Relaxed structures from a DFT study of V on Ir's site at the 1/2⟨110⟩ edge dislocation in Ir (Fm-3m)

They can include metastable forms and reference structures, such as a clean host or a free molecule. Learned potentials proposed many of the starting structures, and made any amorphous part.

The defect in the dipole's cell (Ir743V), relaxed in PBEsol with the first 502 atoms held:
744
Lattice="42.242 0 0 0.0701 26.5451 2.3458 0 0 9.383" pbc="T T T"
Ir 19.674 1.133 0.743
Ir 16.853 1.278 0.72
Ir 14.026 1.4 0.69
Ir 28.224 7.383 0.734
Ir 30.926 7.353 0.733
Ir 33.63 7.372 0.733
Ir 36.332 7.435 0.734
Ir 25.526 7.457 0.736
Ir 39.026 7.532 0.736
Ir 22.84 7.565 0.741
Ir 41.702 7.654 0.747
Ir 30.897 0.72 0.81
Ir 33.708 0.748 0.805
Ir 28.086 0.762 0.802
Ir 36.507 0.834 0.788
Ir 25.286 0.861 0.784
Ir 22.484 0.992 0.763
Ir 39.303 0.955 0.769
Ir 42.103 1.085 0.75
Ir 20.177 7.7 0.76
Ir 2.107 7.796 0.775
Ir 17.555 7.863 0.803
Ir 4.707 7.96 0.83
Ir 7.276 8.044 0.896
Ir 9.841 8.022 0.949
Ir 12.414 8.031 0.931
Ir 14.977 8.009 0.867
Ir 6.8 3.602 1.431
Ir 9.733 3.622 1.377
Ir 12.665 3.618 1.392
Ir 26.747 3.003 1.547
Ir 23.969 3.109 1.533
Ir 37.836 3.08 1.538
Ir 21.181 3.238 1.515
Ir 40.616 3.198 1.523
Ir 1.162 3.329 1.503
Ir 18.383 3.382 1.49
Ir 3.962 3.468 1.474
Ir 15.565 3.534 1.456
Ir 26.924 9.634 1.507
Ir 29.598 9.582 1.502
Ir 32.273 9.576 1.502
Ir 34.949 9.616 1.505
Ir 24.257 9.728 1.515
Ir 37.622 9.698 1.511
Ir 40.283 9.813 1.522
Ir 0.686 9.95 1.541
Ir 21.604 9.854 1.529
Ir 32.251 16.246 1.454
Ir 27.051 16.293 1.478
Ir 29.657 16.252 1.456
Ir 34.857 16.272 1.474
Ir 24.436 16.409 1.514
Ir 37.472 16.372 1.509
Ir 21.813 16.566 1.547
Ir 29.52 2.937 1.554
Ir 32.292 2.931 1.555
Ir 35.063 2.984 1.55
Ir 18.97 10.005 1.554
Ir 13.737 10.248 1.623
Ir 16.351 10.158 1.589
Ir 19.172 16.71 1.567
Ir 8.284 5.759 2.011
Ir 11.192 5.761 1.983
Ir 14.15 5.728 2.069
Ir 30.959 18.503 2.138
Ir 17.116 5.632 2.23
Ir 5.264 5.703 2.182
Ir 25.824 18.547 2.247
Ir 28.391 18.484 2.179
Ir 33.528 18.474 2.174
Ir 36.094 18.517 2.24
Ir 30.916 5.138 2.314
Ir 25.435 5.249 2.306
Ir 28.178 5.171 2.312
Ir 33.652 5.159 2.313
Ir 36.393 5.227 2.308
Ir 39.138 5.327 2.3
Ir 22.684 5.359 2.296
Ir 41.892 5.447 2.288
Ir 19.923 5.49 2.277
Ir 2.424 5.579 2.26
Ir 28.289 11.823 2.272
Ir 30.942 11.795 2.265
Ir 33.597 11.81 2.27
Ir 25.635 11.898 2.285
Ir 36.253 11.873 2.282
Ir 22.99 12.017 2.301
Ir 38.904 11.98 2.296
Ir 20.355 12.164 2.323
Ir 23.235 18.714 2.306
Ir 20.597 18.867 2.339
Ir 21.048 25.434 2.341
Ir 18.241 25.573 2.321
Ir 17.726 12.317 2.352
Ir 29.523 25.076 2.418
Ir 32.396 25.071 2.42
Ir 35.229 25.132 2.395
Ir 26.69 25.154 2.39
Ir 23.864 25.29 2.364
Ir 38.052 25.254 2.368
Ir 29.635 14.025 3.025
Ir 32.262 14.019 3.023
Ir 27.004 14.073 3.048
Ir 34.894 14.053 3.044
Ir 26.686 0.806 3.139
Ir 35.109 0.785 3.143
Ir 23.885 0.924 3.119
Ir 37.904 0.892 3.124
Ir 40.702 1.019 3.105
Ir 21.08 1.062 3.099
Ir 18.266 1.205 3.077
Ir 15.44 1.345 3.052
Ir 26.874 7.415 3.08
Ir 29.575 7.362 3.079
Ir 32.278 7.357 3.079
Ir 34.981 7.399 3.079
Ir 24.181 7.507 3.083
Ir 37.68 7.48 3.08
Ir 21.505 7.63 3.094
Ir 40.367 7.59 3.086
Ir 0.788 7.722 3.104
Ir 18.86 7.777 3.123
Ir 3.413 7.877 3.145
Ir 37.529 14.145 3.074
Ir 24.372 14.179 3.08
Ir 21.742 14.33 3.109
Ir 19.109 14.479 3.132
Ir 19.435 21.139 3.143
Ir 29.49 0.733 3.153
Ir 32.305 0.725 3.155
Ir 16.264 7.949 3.179
Ir 5.994 8.019 3.209
Ir 13.695 8.034 3.247
Ir 36.879 20.834 3.233
Ir 25.017 20.865 3.222
Ir 22.2 21.005 3.166
Ir 8.557 8.041 3.273
Ir 11.129 8.018 3.297
Ir 28.017 20.781 3.396
Ir 33.872 20.767 3.407
Ir 30.95 20.757 3.455
Ir 8.262 3.624 3.741
Ir 11.193 3.619 3.722
Ir 19.783 3.308 3.849
Ir 2.56 3.398 3.836
Ir 5.374 3.54 3.803
Ir 16.979 3.456 3.82
Ir 14.134 3.597 3.773
Ir 28.261 9.602 3.85
Ir 30.936 9.573 3.847
Ir 33.611 9.59 3.849
Ir 30.954 16.247 3.798
Ir 25.744 16.341 3.842
Ir 28.356 16.264 3.81
Ir 33.552 16.252 3.807
Ir 36.164 16.313 3.837
Ir 30.906 2.926 3.9
Ir 28.134 2.964 3.897
Ir 33.677 2.951 3.899
Ir 36.449 3.028 3.89
Ir 25.36 3.052 3.886
Ir 39.225 3.137 3.877
Ir 22.576 3.172 3.871
Ir 42.009 3.262 3.859
Ir 25.59 9.676 3.856
Ir 36.286 9.652 3.853
Ir 22.928 9.787 3.867
Ir 38.954 9.752 3.861
Ir 20.285 9.927 3.886
Ir 41.608 9.879 3.876
Ir 17.659 10.085 3.916
Ir 38.783 16.446 3.872
Ir 23.126 16.487 3.878
Ir 20.495 16.641 3.904
Ir 17.845 16.773 3.92
Ir 20.944 23.258 3.926
Ir 18.154 23.39 3.906
Ir 15.043 10.213 3.953
Ir 35.338 22.936 3.996
Ir 26.57 22.961 3.989
Ir 23.743 23.113 3.952
Ir 38.165 23.075 3.957
Ir 29.488 22.9 4.053
Ir 32.415 22.896 4.056
Ir 9.744 5.763 4.33
Ir 6.777 5.737 4.43
Ir 12.648 5.752 4.35
Ir 15.676 5.691 4.517
Ir 29.673 18.494 4.498
Ir 32.246 18.492 4.493
Ir 24.061 5.301 4.647
Ir 37.765 5.274 4.65
Ir 21.305 5.423 4.634
Ir 40.514 5.385 4.641
Ir 1.031 5.513 4.623
Ir 3.833 5.646 4.58
Ir 18.526 5.561 4.604
Ir 29.616 11.803 4.613
Ir 32.269 11.797 4.612
Ir 34.925 11.836 4.621
Ir 26.962 11.855 4.624
Ir 37.58 11.921 4.634
Ir 24.311 11.953 4.638
Ir 27.109 18.498 4.558
Ir 34.81 18.48 4.551
Ir 24.535 18.626 4.624
Ir 37.382 18.587 4.618
Ir 29.547 5.148 4.66
Ir 32.284 5.142 4.66
Ir 26.807 5.205 4.655
Ir 35.022 5.188 4.657
Ir 40.225 12.045 4.651
Ir 21.671 12.089 4.657
Ir 19.04 12.241 4.683
Ir 16.41 12.382 4.713
Ir 21.922 18.794 4.672
Ir 19.265 18.933 4.693
Ir 25.277 25.217 4.721
Ir 36.641 25.188 4.726
Ir 39.46 25.323 4.703
Ir 22.454 25.363 4.698
Ir 19.644 25.504 4.677
Ir 16.84 25.638 4.656
Ir 28.104 25.104 4.752
Ir 30.959 25.069 4.769
Ir 33.817 25.09 4.755
Ir 19.675 1.132 5.434
Ir 42.103 1.085 5.442
Ir 16.853 1.279 5.411
Ir 14.027 1.4 5.381
Ir 28.224 7.383 5.425
Ir 30.926 7.353 5.424
Ir 33.63 7.372 5.425
Ir 36.332 7.435 5.425
Ir 25.526 7.457 5.427
Ir 39.026 7.532 5.428
Ir 22.84 7.565 5.433
Ir 41.702 7.653 5.439
Ir 28.32 14.043 5.38
Ir 30.949 14.017 5.367
Ir 33.577 14.03 5.377
Ir 25.687 14.118 5.41
Ir 36.212 14.091 5.404
Ir 38.845 14.211 5.434
Ir 23.057 14.252 5.441
Ir 30.897 0.719 5.501
Ir 33.708 0.748 5.496
Ir 28.086 0.762 5.494
Ir 36.507 0.834 5.479
Ir 25.286 0.861 5.475
Ir 22.484 0.992 5.455
Ir 39.303 0.955 5.46
Ir 20.177 7.7 5.451
Ir 2.107 7.796 5.467
Ir 17.555 7.863 5.494
Ir 4.706 7.96 5.521
Ir 20.427 14.406 5.467
Ir 17.789 14.546 5.487
Ir 23.603 20.935 5.532
Ir 38.296 20.897 5.538
Ir 20.814 21.075 5.497
Ir 18.057 21.2 5.483
Ir 7.276 8.044 5.588
Ir 9.841 8.022 5.641
Ir 12.414 8.031 5.622
Ir 14.977 8.009 5.559
Ir 26.485 20.814 5.643
Ir 35.393 20.793 5.664
Ir 29.5 20.763 5.789
Ir 32.4 20.757 5.793
Ir 15.564 3.534 6.148
Ir 6.8 3.602 6.122
Ir 9.733 3.622 6.068
Ir 12.665 3.618 6.084
Ir 32.252 16.246 6.146
Ir 29.657 16.252 6.147
Ir 29.52 2.937 6.245
Ir 32.292 2.931 6.246
Ir 26.747 3.003 6.238
Ir 35.063 2.984 6.241
Ir 23.969 3.109 6.225
Ir 37.836 3.08 6.229
Ir 21.181 3.238 6.207
Ir 40.616 3.198 6.214
Ir 1.162 3.329 6.194
Ir 18.384 3.381 6.181
Ir 3.962 3.468 6.166
Ir 26.924 9.634 6.198
Ir 29.598 9.582 6.194
Ir 32.273 9.576 6.193
Ir 34.949 9.616 6.197
Ir 24.257 9.728 6.206
Ir 37.622 9.698 6.203
Ir 40.283 9.813 6.213
Ir 0.686 9.95 6.232
Ir 21.604 9.854 6.221
Ir 18.97 10.005 6.245
Ir 27.051 16.293 6.17
Ir 34.857 16.272 6.165
Ir 24.436 16.409 6.206
Ir 37.472 16.372 6.201
Ir 21.813 16.566 6.238
Ir 13.737 10.248 6.314
Ir 16.351 10.158 6.28
Ir 19.172 16.71 6.259
Ir 25.15 23.037 6.315
Ir 36.757 23.004 6.319
Ir 22.343 23.187 6.283
Ir 19.548 23.326 6.261
Ir 28.011 22.911 6.367
Ir 30.954 22.9 6.408
Ir 33.889 22.899 6.375
Ir 8.284 5.759 6.702
Ir 11.192 5.761 6.675
Ir 14.15 5.728 6.76
Ir 30.959 18.503 6.829
Ir 17.116 5.632 6.922
Ir 5.264 5.703 6.873
Ir 25.824 18.547 6.938
Ir 28.391 18.484 6.871
Ir 33.528 18.475 6.865
Ir 36.094 18.518 6.931
Ir 30.916 5.138 7.006
Ir 25.435 5.249 6.998
Ir 28.178 5.17 7.004
Ir 33.652 5.159 7.005
Ir 36.393 5.227 7
Ir 39.138 5.327 6.992
Ir 22.684 5.359 6.987
Ir 41.892 5.447 6.98
Ir 19.923 5.49 6.968
Ir 2.424 5.579 6.952
Ir 28.289 11.823 6.963
Ir 30.942 11.795 6.957
Ir 33.597 11.81 6.962
Ir 25.635 11.898 6.976
Ir 36.253 11.873 6.973
Ir 22.99 12.017 6.993
Ir 38.904 11.98 6.988
Ir 20.355 12.164 7.015
Ir 17.726 12.317 7.043
Ir 23.235 18.714 6.997
Ir 20.597 18.867 7.031
Ir 21.048 25.434 7.033
Ir 18.241 25.573 7.013
Ir 29.523 25.076 7.109
Ir 32.396 25.071 7.111
Ir 35.229 25.132 7.087
Ir 26.691 25.154 7.082
Ir 23.864 25.29 7.055
Ir 38.052 25.254 7.06
Ir 15.44 1.345 7.743
Ir 29.635 14.025 7.717
Ir 32.262 14.019 7.715
Ir 27.004 14.073 7.74
Ir 34.894 14.053 7.735
Ir 29.49 0.733 7.845
Ir 32.305 0.726 7.846
Ir 26.686 0.806 7.831
Ir 35.109 0.785 7.834
Ir 23.885 0.924 7.811
Ir 37.904 0.892 7.816
Ir 40.702 1.019 7.797
Ir 21.08 1.062 7.791
Ir 18.266 1.205 7.769
Ir 26.874 7.415 7.772
Ir 29.575 7.362 7.77
Ir 32.278 7.357 7.77
Ir 34.981 7.399 7.771
Ir 24.181 7.507 7.775
Ir 37.68 7.48 7.772
Ir 21.505 7.63 7.786
Ir 40.367 7.59 7.777
Ir 0.788 7.722 7.796
Ir 18.86 7.777 7.815
Ir 3.413 7.877 7.837
Ir 37.529 14.145 7.766
Ir 24.372 14.179 7.771
Ir 21.742 14.33 7.801
Ir 19.109 14.479 7.824
Ir 19.435 21.139 7.835
Ir 16.264 7.949 7.87
Ir 5.994 8.019 7.9
Ir 13.695 8.034 7.938
Ir 36.879 20.834 7.925
Ir 25.017 20.865 7.913
Ir 22.2 21.005 7.857
Ir 8.558 8.041 7.964
Ir 11.129 8.018 7.988
Ir 28.017 20.781 8.088
Ir 30.95 20.757 8.147
Ir 33.872 20.767 8.099
Ir 8.262 3.625 8.433
Ir 11.194 3.619 8.413
Ir 19.783 3.308 8.541
Ir 2.56 3.398 8.527
Ir 5.374 3.54 8.494
Ir 16.979 3.456 8.511
Ir 14.134 3.597 8.465
Ir 28.261 9.602 8.542
Ir 30.935 9.573 8.539
Ir 33.611 9.59 8.54
Ir 25.59 9.676 8.547
Ir 36.286 9.652 8.545
Ir 30.954 16.247 8.49
Ir 25.744 16.341 8.533
Ir 28.356 16.264 8.501
Ir 33.552 16.252 8.499
Ir 36.164 16.312 8.528
Ir 30.906 2.926 8.592
Ir 28.134 2.964 8.589
Ir 33.677 2.951 8.591
Ir 36.449 3.028 8.582
Ir 25.359 3.052 8.578
Ir 39.225 3.137 8.568
Ir 22.576 3.172 8.562
Ir 42.009 3.262 8.551
Ir 22.928 9.787 8.558
Ir 38.954 9.752 8.553
Ir 20.285 9.927 8.577
Ir 41.608 9.879 8.567
Ir 17.659 10.085 8.608
Ir 15.043 10.213 8.644
Ir 38.783 16.446 8.564
Ir 23.126 16.487 8.569
Ir 20.495 16.641 8.596
Ir 17.845 16.773 8.612
Ir 23.743 23.113 8.644
Ir 38.165 23.075 8.649
Ir 20.944 23.258 8.617
Ir 18.154 23.39 8.598
Ir 29.487 22.9 8.744
Ir 32.415 22.896 8.747
Ir 35.338 22.936 8.687
Ir 26.57 22.961 8.68
Ir 9.744 5.764 9.022
Ir 12.648 5.752 9.041
Ir 6.776 5.737 9.122
Ir 15.676 5.691 9.209
Ir 27.109 18.498 9.25
Ir 29.673 18.494 9.189
Ir 32.246 18.492 9.185
Ir 34.81 18.48 9.243
Ir 26.807 5.205 9.347
Ir 35.022 5.188 9.348
Ir 24.061 5.301 9.339
Ir 37.765 5.274 9.342
Ir 21.305 5.423 9.326
Ir 40.515 5.385 9.332
Ir 1.031 5.513 9.315
Ir 3.833 5.646 9.271
Ir 18.526 5.561 9.295
Ir 29.616 11.803 9.304
Ir 32.269 11.797 9.303
Ir 34.925 11.836 9.313
Ir 26.962 11.855 9.315
Ir 37.58 11.921 9.326
Ir 24.311 11.953 9.33
Ir 40.225 12.045 9.342
Ir 21.671 12.089 9.349
Ir 24.535 18.626 9.316
Ir 37.382 18.586 9.31
Ir 16.84 25.638 9.348
Ir 29.547 5.148 9.351
Ir 32.284 5.142 9.352
Ir 19.04 12.241 9.374
Ir 16.41 12.382 9.404
Ir 21.922 18.794 9.363
Ir 19.265 18.933 9.385
Ir 28.104 25.105 9.444
Ir 33.817 25.09 9.447
Ir 25.277 25.217 9.413
Ir 36.641 25.188 9.417
Ir 39.46 25.323 9.395
Ir 22.454 25.363 9.389
Ir 19.644 25.504 9.369
Ir 30.959 25.069 9.461
Ir 28.32 14.043 10.071
Ir 30.949 14.017 10.059
Ir 33.577 14.03 10.068
Ir 25.687 14.118 10.101
Ir 36.212 14.091 10.096
Ir 38.845 14.211 10.126
Ir 23.057 14.252 10.132
Ir 20.427 14.406 10.159
Ir 17.789 14.546 10.179
Ir 23.603 20.935 10.224
Ir 38.296 20.897 10.23
Ir 20.814 21.075 10.189
Ir 18.057 21.2 10.175
Ir 26.485 20.814 10.335
Ir 35.392 20.793 10.356
Ir 29.5 20.763 10.481
Ir 32.401 20.757 10.484
Ir 25.15 23.037 11.006
Ir 36.757 23.004 11.011
Ir 22.343 23.187 10.975
Ir 19.548 23.326 10.952
Ir 28.011 22.911 11.059
Ir 30.954 22.9 11.099
Ir 33.889 22.899 11.067
Ir 2.669 1.22 0.73
Ir 5.489 1.352 0.707
Ir 8.314 1.439 0.678
Ir 11.18 1.449 0.668
Ir 40.096 16.521 1.542
Ir 3.313 10.1 1.57
Ir 5.931 10.223 1.606
Ir 8.54 10.271 1.633
Ir 11.136 10.271 1.638
Ir 0.494 16.663 1.564
Ir 3.155 16.789 1.577
Ir 16.513 16.827 1.579
Ir 5.833 16.907 1.593
Ir 11.164 16.947 1.589
Ir 13.843 16.907 1.585
Ir 8.48 16.962 1.597
Ir 41.545 12.115 2.315
Ir 1.937 12.261 2.34
Ir 38.683 18.671 2.3
Ir 41.317 18.821 2.337
Ir 40.864 25.39 2.347
Ir 1.424 25.522 2.328
Ir 4.222 25.648 2.309
Ir 7.017 25.744 2.291
Ir 15.44 25.696 2.3
Ir 9.822 25.799 2.28
Ir 12.637 25.778 2.284
Ir 4.57 12.394 2.37
Ir 15.094 12.433 2.384
Ir 7.204 12.482 2.398
Ir 9.834 12.502 2.416
Ir 12.462 12.491 2.41
Ir 1.732 18.949 2.353
Ir 17.922 18.994 2.352
Ir 4.46 19.057 2.358
V 7.128 19.129 2.359
Ir 15.23 19.091 2.356
Ir 9.799 19.166 2.358
Ir 12.543 19.151 2.358
Ir 6.901 1.402 3.039
Ir 12.606 1.433 3.022
Ir 9.743 1.451 3.015
Ir 1.267 1.149 3.086
Ir 4.077 1.289 3.065
Ir 40.162 14.284 3.102
Ir 0.555 14.43 3.125
Ir 3.199 14.565 3.143
Ir 16.465 14.604 3.149
Ir 0.227 21.095 3.146
Ir 2.986 21.209 3.135
Ir 5.743 21.282 3.119
Ir 8.445 21.343 3.115
Ir 13.937 21.34 3.126
Ir 16.681 21.254 3.132
Ir 11.193 21.376 3.123
Ir 5.851 14.666 3.157
Ir 8.502 14.721 3.167
Ir 11.156 14.726 3.17
Ir 13.812 14.688 3.163
Ir 39.701 20.964 3.17
Ir 2.002 10.024 3.9
Ir 4.623 10.169 3.934
Ir 41.414 16.595 3.9
Ir 1.822 16.731 3.916
Ir 4.488 16.842 3.926
Ir 7.156 16.94 3.914
Ir 9.827 16.949 3.934
Ir 12.503 16.935 3.932
Ir 15.179 16.873 3.929
Ir 40.962 23.214 3.931
Ir 1.507 23.342 3.911
Ir 4.278 23.467 3.9
Ir 7.059 23.544 3.883
Ir 15.375 23.502 3.893
Ir 9.838 23.604 3.884
Ir 12.601 23.574 3.884
Ir 7.237 10.257 3.967
Ir 9.84 10.273 3.983
Ir 12.435 10.265 3.979
Ir 5.62 25.703 4.645
Ir 14.041 25.744 4.637
Ir 8.417 25.781 4.63
Ir 11.23 25.795 4.627
Ir 0.62 12.188 4.672
Ir 3.253 12.333 4.699
Ir 5.886 12.443 4.729
Ir 13.777 12.469 4.744
Ir 39.991 18.75 4.668
Ir 0.402 18.889 4.694
Ir 3.088 19.008 4.701
Ir 16.581 19.047 4.701
Ir 5.793 19.099 4.677
Ir 13.885 19.127 4.705
Ir 8.463 19.154 4.676
Ir 11.177 19.166 4.702
Ir 42.265 25.457 4.683
Ir 2.825 25.584 4.664
Ir 8.521 12.495 4.755
Ir 11.148 12.502 4.76
Ir 2.668 1.22 5.422
Ir 5.489 1.352 5.399
Ir 8.315 1.439 5.369
Ir 11.18 1.449 5.361
Ir 41.479 14.358 5.46
Ir 1.875 14.498 5.48
Ir 4.524 14.62 5.496
Ir 7.177 14.683 5.518
Ir 9.829 14.728 5.516
Ir 12.485 14.712 5.513
Ir 15.139 14.652 5.502
Ir 41.089 21.03 5.501
Ir 1.609 21.154 5.484
Ir 4.356 21.261 5.472
Ir 7.094 21.337 5.47
Ir 15.309 21.301 5.474
Ir 9.828 21.378 5.464
Ir 12.564 21.364 5.468
Ir 40.096 16.521 6.234
Ir 16.763 23.449 6.244
Ir 5.673 23.504 6.232
Ir 13.987 23.543 6.232
Ir 8.445 23.574 6.224
Ir 11.215 23.59 6.23
Ir 3.313 10.1 6.261
Ir 5.931 10.223 6.297
Ir 8.541 10.27 6.323
Ir 11.136 10.272 6.329
Ir 0.493 16.664 6.256
Ir 3.152 16.789 6.267
Ir 16.514 16.827 6.271
Ir 5.822 16.886 6.276
Ir 8.491 16.94 6.28
Ir 11.166 16.946 6.279
Ir 13.843 16.909 6.277
Ir 39.565 23.145 6.288
Ir 0.116 23.279 6.266
Ir 2.898 23.401 6.251
Ir 41.545 12.115 7.006
Ir 1.937 12.262 7.03
Ir 38.679 18.672 6.992
Ir 41.311 18.822 7.029
Ir 1.736 18.95 7.044
Ir 17.926 18.994 7.044
Ir 4.417 19.055 7.049
Ir 7.128 19.13 7.05
Ir 15.236 19.091 7.048
Ir 9.843 19.166 7.05
Ir 12.536 19.151 7.049
Ir 40.864 25.389 7.039
Ir 1.424 25.522 7.021
Ir 4.222 25.647 7.001
Ir 7.017 25.746 6.984
Ir 15.441 25.696 6.992
Ir 9.823 25.797 6.973
Ir 12.638 25.778 6.977
Ir 4.569 12.396 7.06
Ir 15.094 12.433 7.075
Ir 7.204 12.477 7.089
Ir 9.834 12.503 7.106
Ir 12.462 12.491 7.101
Ir 6.901 1.405 7.729
Ir 12.61 1.436 7.714
Ir 9.741 1.452 7.707
Ir 1.264 1.152 7.778
Ir 4.078 1.289 7.757
Ir 40.161 14.284 7.794
Ir 0.554 14.43 7.817
Ir 3.197 14.562 7.834
Ir 16.466 14.605 7.84
Ir 0.227 21.093 7.838
Ir 2.983 21.21 7.829
Ir 5.727 21.301 7.82
Ir 13.937 21.338 7.817
Ir 16.682 21.254 7.824
Ir 8.46 21.362 7.816
Ir 11.196 21.378 7.816
Ir 5.848 14.664 7.854
Ir 8.505 14.719 7.864
Ir 11.158 14.725 7.862
Ir 13.812 14.688 7.854
Ir 39.701 20.963 7.861
Ir 2.003 10.027 8.592
Ir 4.623 10.169 8.625
Ir 41.413 16.594 8.592
Ir 1.822 16.73 8.611
Ir 4.485 16.839 8.623
Ir 7.156 16.919 8.625
Ir 9.829 16.947 8.631
Ir 12.503 16.934 8.627
Ir 15.179 16.872 8.62
Ir 40.963 23.214 8.622
Ir 1.507 23.342 8.604
Ir 4.29 23.455 8.589
Ir 15.373 23.501 8.583
Ir 7.059 23.558 8.568
Ir 9.826 23.589 8.575
Ir 12.601 23.574 8.576
Ir 7.238 10.258 8.656
Ir 9.84 10.273 8.675
Ir 12.434 10.268 8.67
Ir 5.618 25.704 9.338
Ir 14.04 25.744 9.329
Ir 8.419 25.782 9.322
Ir 11.23 25.797 9.319
Ir 0.62 12.188 9.364
Ir 3.254 12.333 9.391
Ir 5.888 12.442 9.422
Ir 8.519 12.494 9.447
Ir 13.778 12.469 9.436
Ir 39.991 18.75 9.359
Ir 0.402 18.888 9.383
Ir 3.088 19.005 9.395
Ir 16.582 19.046 9.392
Ir 5.793 19.097 9.424
Ir 13.885 19.127 9.392
Ir 8.464 19.152 9.423
Ir 11.176 19.163 9.397
Ir 42.266 25.457 9.375
Ir 2.824 25.585 9.357
Ir 11.147 12.503 9.453
Ir 41.477 14.357 10.152
Ir 1.873 14.498 10.172
Ir 4.515 14.603 10.186
Ir 7.176 14.701 10.204
Ir 9.837 14.713 10.207
Ir 12.486 14.712 10.205
Ir 15.14 14.651 10.193
Ir 41.089 21.03 10.192
Ir 1.608 21.153 10.18
Ir 4.358 21.259 10.171
Ir 7.094 21.318 10.179
Ir 15.309 21.301 10.166
Ir 9.826 21.376 10.162
Ir 12.564 21.363 10.163
Ir 2.902 23.4 10.942
Ir 16.763 23.449 10.936
Ir 5.677 23.503 10.929
Ir 13.987 23.543 10.925
Ir 8.44 23.572 10.921
Ir 11.211 23.588 10.921
Ir 39.565 23.145 10.98
Ir 0.116 23.279 10.958
